Relaxed crystal structures

InHf3N5 (P63/mmc), relaxed in r2SCAN:
{"group": "P6_3/mmc", "cell": {"a": 3.461, "c": 30.746}, "sites": [["In", "2c", "1/3", "2/3", 0.25], ["Hf", "2a", 0, 0, 0], ["Hf", "4f", "1/3", "2/3", 0.099], ["N", "2b", 0, 0, 0.25], ["N", "4e", 0, 0, 0.1144], ["N", "4f", "1/3", "2/3", 0.0334]]}

InHf3N5 (Cmcm), relaxed in r2SCAN:
{"group": "Cmcm", "cell": {"a": 3.122, "b": 10.476, "c": 13.327}, "sites": [["In", "4a", 0, 0, 0], ["Hf", "8f", 0, 0.2628, 0.1136], ["Hf", "4c", 0, 0.5158, 0.25], ["N", "4c", 0, 0.16, 0.25], ["N", "8f", 0, 0.3523, 0.5518], ["N", "8f", 0, 0.0925, 0.6512]]}

InHf3N5 (C2/m), relaxed in r2SCAN:
{"group": "C2/m", "cell": {"a": 17.004, "b": 3.262, "c": 9.063, "beta": 106.25}, "sites": [["Hf", "2a", 0, 0, 0], ["Hf", "2c", 0, 0, 0.5], ["Hf", "4i", 0.602, 0, 0.2967], ["Hf", "4i", 0.2035, 0, 0.6196], ["In", "4i", 0.6712, 0, 0.9463], ["N", "4i", 0.2125, 0, 0.8483], ["N", "4i", 0.5839, 0, 0.059], ["N", "4i", -0.0198, 0, 0.7356], ["N", "4i", 0.2069, 0, 0.3662], ["N", "4i", 0.5981, 0, 0.5431]]}

GaHf3N5 (C2/m), relaxed in r2SCAN:
{"group": "C2/m", "cell": {"a": 16.665, "b": 3.211, "c": 8.747, "beta": 103.09}, "sites": [["Hf", "2a", 0, 0, 0], ["Hf", "2c", 0, 0, 0.5], ["Hf", "4i", 0.6078, 0, 0.2895], ["Hf", "4i", 0.1987, 0, 0.6246], ["Ga", "4i", 0.6815, 0, 0.9622], ["N", "4i", 0.2096, 0, 0.8667], ["N", "4i", 0.5879, 0, 0.0434], ["N", "4i", -0.0249, 0, 0.7351], ["N", "4i", 0.2103, 0, 0.3628], ["N", "4i", 0.5986, 0, 0.5472]]}

InHf3N5 (C2/m), relaxed in r2SCAN:
{"group": "C2/m", "cell": {"a": 5.57, "b": 16.206, "c": 5.501, "beta": 108.3}, "sites": [["In", "4g", 0, 0.2987, 0], ["Hf", "2b", 0, 0.5, 0], ["Hf", "2c", 0, 0, 0.5], ["Hf", "4h", 0, 0.1969, 0.5], ["Hf", "4h", 0, 0.4027, 0.5], ["N", "4i", 0.2879, 0, 0.2772], ["N", "8j", 0.2678, 0.2071, 0.2769], ["N", "8j", 0.2478, 0.4055, 0.2692]]}

InHf3N5 (Cm), relaxed in r2SCAN:
{"group": "Cm", "cell": {"a": 10.932, "b": 3.232, "c": 8.06, "beta": 123.68}, "sites": [["Hf", "2a", 0.8, 0, 0.19], ["In", "2a", 0.6154, 0, 0.3746], ["Hf", "2a", 0.4383, 0, 0.6228], ["Hf", "2a", 0.2488, 0, 0.8154], ["N", "2a", 0.3953, 0, 0.1228], ["N", "2a", 0.2291, 0, 0.3082], ["N", "2a", 0.0135, 0, 0.5136], ["N", "2a", 0.8287, 0, 0.6956], ["N", "2a", 0.6508, 0, 0.8767]]}

InHf3N5 (P-1), relaxed in r2SCAN:
{"group": "P-1", "cell": {"a": 8.491, "b": 6.418, "c": 9.163, "alpha": 89.25, "beta": 74.11, "gamma": 79.11}, "sites": [["In", "2i", -0.0007, 0.2535, 0.1293], ["In", "2i", 0.3866, 0.9001, 0.408], ["Hf", "1b", 0, 0, 0.5], ["Hf", "1g", 0, 0.5, 0.5], ["Hf", "2i", 0.1992, 0.7051, 0.1917], ["Hf", "2i", 0.1893, 0.2004, 0.7111], ["Hf", "2i", 0.4028, 0.9019, 0.899], ["Hf", "2i", 0.3864, 0.404, 0.901], ["Hf", "2i", 0.4061, 0.3962, 0.3973], ["N", "2i", 0, 0.9784, 0.2645], ["N", "2i", -0.0005, 0.5285, 0.2599], ["N", "2i", 0.2205, 0.1916, 0.9308], ["N", "2i", 0.2198, 0.6984, 0.9583], ["N", "2i", 0.1917, 0.2104, 0.4695], ["N", "2i", 0.1911, 0.6958, 0.4372], ["N", "2i", 0.4147, 0.8772, 0.1303], ["N", "2i", 0.4093, 0.414, 0.1551], ["N", "2i", 0.4193, 0.9019, 0.6563], ["N", "2i", 0.412, 0.3962, 0.6452]]}

InHf3N5 (P63/mmc), relaxed in r2SCAN:
{"group": "P6_3/mmc", "cell": {"a": 3.534, "c": 23.302}, "sites": [["In", "2b", 0, 0, 0.25], ["Hf", "2a", 0, 0, 0], ["Hf", "4f", "1/3", "2/3", 0.1293], ["N", "2c", "1/3", "2/3", 0.25], ["N", "4e", 0, 0, 0.1444], ["N", "4f", "1/3", "2/3", 0.0428]]}

InHf3N5 (P-1), relaxed in r2SCAN:
{"group": "P-1", "cell": {"a": 8.527, "b": 6.465, "c": 9.032, "alpha": 89.77, "beta": 74.55, "gamma": 79.21}, "sites": [["In", "2i", 0.0012, 0.2473, 0.1292], ["Hf", "2i", 0.3924, 0.8982, 0.4041], ["Hf", "1b", 0, 0, 0.5], ["Hf", "1g", 0, 0.5, 0.5], ["Hf", "2i", 0.1948, 0.7026, 0.1912], ["Hf", "2i", 0.1914, 0.2027, 0.7118], ["Hf", "2i", 0.4019, 0.8995, 0.8981], ["Hf", "2i", 0.3889, 0.4038, 0.9031], ["In", "2i", 0.3988, 0.4004, 0.3996], ["N", "2i", -0.0003, 0.9717, 0.2591], ["N", "2i", -0.0006, 0.5257, 0.2613], ["N", "2i", 0.2229, 0.1879, 0.9347], ["N", "2i", 0.2232, 0.6993, 0.9527], ["N", "2i", 0.191, 0.1953, 0.4666], ["N", "2i", 0.1911, 0.71, 0.4381], ["N", "2i", 0.4105, 0.8846, 0.1453], ["N", "2i", 0.4096, 0.4121, 0.1414], ["N", "2i", 0.4141, 0.9205, 0.6482], ["N", "2i", 0.4156, 0.3743, 0.6502]]}

InHf3N5 (P21/m), relaxed in r2SCAN:
{"group": "P2_1/m", "cell": {"a": 5.65, "b": 3.22, "c": 51.743, "beta": 94.39}, "sites": [["Hf", "2e", 0.2406, 0.25, 0.0044], ["Hf", "2e", 0.6598, 0.25, 0.0493], ["Hf", "2e", 0.5602, 0.75, 0.103], ["Hf", "2e", 0.079, 0.25, 0.0941], ["Hf", "2e", 0.9795, 0.75, 0.1478], ["Hf", "2e", 0.8799, 0.25, 0.2015], ["Hf", "2e", 0.3987, 0.75, 0.1926], ["Hf", "2e", 0.2992, 0.25, 0.2464], ["Hf", "2e", 0.1991, 0.75, 0.3001], ["Hf", "2e", 0.7178, 0.25, 0.2912], ["Hf", "2e", 0.6187, 0.75, 0.3447], ["Hf", "2e", 0.5053, 0.25, 0.3965], ["In", "2e", 0.0186, 0.75, 0.3907], ["In", "2e", 0.8852, 0.25, 0.4468], ["In", "2e", 0.378, 0.75, 0.4481], ["In", "2e", 0.2498, 0.25, 0.5003], ["N", "2e", 0.4741, 0.75, 0.0256], ["N", "2e", 0.9007, 0.25, 0.0187], ["N", "2e", 0.4189, 0.25, 0.0798], ["N", "2e", 0.8456, 0.75, 0.073], ["N", "2e", 0.7937, 0.25, 0.1241], ["N", "2e", 0.2203, 0.75, 0.1173], ["N", "2e", 0.1652, 0.25, 0.1715], ["N", "2e", 0.7386, 0.75, 0.1784], ["N", "2e", 0.54, 0.25, 0.2158], ["N", "2e", 0.1133, 0.75, 0.2227], ["N", "2e", 0.059, 0.25, 0.277], ["N", "2e", 0.4855, 0.75, 0.27], ["N", "2e", 0.4353, 0.25, 0.321], ["N", "2e", 0.8598, 0.75, 0.3144], ["N", "2e", 0.7886, 0.25, 0.3695], ["N", "2e", 0.3656, 0.75, 0.3744], ["N", "2e", 0.1947, 0.25, 0.4207], ["N", "2e", 0.6958, 0.75, 0.4216], ["N", "2e", 0.5642, 0.25, 0.4736], ["N", "2e", 0.0663, 0.75, 0.4738]]}

InHf3N5 (C2/m), relaxed in r2SCAN:
{"group": "C2/m", "cell": {"a": 5.557, "b": 16.455, "c": 5.517, "beta": 109.33}, "sites": [["In", "4i", 0.1613, 0, 0.3435], ["Hf", "4g", 0, 0.1954, 0], ["Hf", "4g", 0, 0.4051, 0], ["Hf", "4h", 0, 0.2992, 0.5], ["N", "4i", 0.2643, 0, 0.7691], ["N", "8j", 0.228, 0.3858, 0.7644], ["N", "8j", 0.2359, 0.2925, 0.2407]]}

GaHf3N5 (C2/m), relaxed in r2SCAN:
{"group": "C2/m", "cell": {"a": 5.495, "b": 15.863, "c": 5.452, "beta": 109.53}, "sites": [["Ga", "4i", 0.1508, 0, 0.3553], ["Hf", "4g", 0, 0.1912, 0], ["Hf", "4g", 0, 0.4062, 0], ["Hf", "4h", 0, 0.3029, 0.5], ["N", "4i", 0.2412, 0, 0.7462], ["N", "8j", 0.2326, 0.3947, 0.7584], ["N", "8j", 0.2338, 0.2935, 0.2389]]}
